Crystal record: CaNiZn4 (P-6m2)

This crystal was derived from CaNiCu4 (P-6m2; itself a constructed crystal) by replacing Cu by Zn.

r2SCAN: meta-GGA DFT (our DFT code), gave the structure
PBEsol: plane-wave DFT (our DFT code), relaxed for itself

Computing times, on virtual CPUs of a shared AMD EPYC server
Method | k-points | One run
r2SCAN (our DFT code) | 9×9×10 | 58 s on 1 CPU
PBEsol (our DFT code) | 9×9×10 | 40 s on 1 CPU
r2SCAN+rVV10 (VASP) | 9×9×10 | not given
HSE06 (our DFT code) | 7×7×8 | 75 s on 4 CPUs
One run is the wall time to compute the 6-atom cell from scratch, at fixed geometry with those k-points, plus any analysis of its bands, orbitals and charges, which differs between methods.

The properties listed below are for a state with no moment on Ni. The plasma energy is the unscreened one, from the bands' slopes on the Fermi surface, which was sampled on a fine grid of its own, and not on the k-mesh. It is not the plasmon's energy, which is shifted by transitions between bands. Among metals that have been measured, Drude fits to optical data mostly come within 10% of such values for simple and noble metals. They are up to about 40% lower for transition metals and their compounds, and lower still for strongly correlated ones. The mean over directions is a root mean square. The resistivity is only the part that phonons cause in a perfect, ordered crystal, by the Boltzmann equation with harmonic phonons and no thermal expansion. In tests, half of 74 compounds measured 1.1 to 2 times r2SCAN's value, or 1.2 to 2.1 times PBEsol's, in part from their defects. A quarter measured more, carbides often several times as much, and a few about a third less than was computed. The mean over directions is the inverse of the mean conductivity, and is near a polycrystal's value.

The crystal is hexagonal, P-6m2 (No. 187), with a = 5.236 Å, c = 4.087 Å. Its sites are Ca 1a (0, 0, 0); Ni 1c (1/3, 2/3, 0); Zn 1e (2/3, 1/3, 0), 3k (0.0092, 0.5046, 1/2).

Property | Method and value
Formation energy (eV/atom) | r2SCAN gives −0.268, PBEsol gives −0.258
Volume per atom (Å³) | r2SCAN gives 16.17, PBEsol gives 15.89
Resistivity from phonons at 300 K (mean over directions), in μΩ cm | r2SCAN gives 17.3, PBEsol gives 16.1
Drude plasma energy (mean over directions), in eV | r2SCAN gives 5.53, PBEsol gives 5.54

It has no band gap in r2SCAN, and the states at the Fermi level are mainly Zn p and Ni d. It has none in HSE06 either. BLYP in the program VASP disagrees on the volume per atom, giving 17.91 Å³.

At 0 K, r2SCAN finds no imaginary vibration in a supercell of 72 atoms, though the machine-learned potential SevenNet-0 finds a vibration that is very soft or unstable.